Relaxed crystal structures

SrPt2O6 (P-31m), relaxed in r2SCAN:
{"group": "P-31m", "cell": {"a": 5.246, "c": 5.338}, "sites": [["Sr", "1a", 0, 0, 0], ["Pt", "2d", "1/3", "2/3", 0.5], ["O", "6k", 0.3736, 0, 0.2975]]}
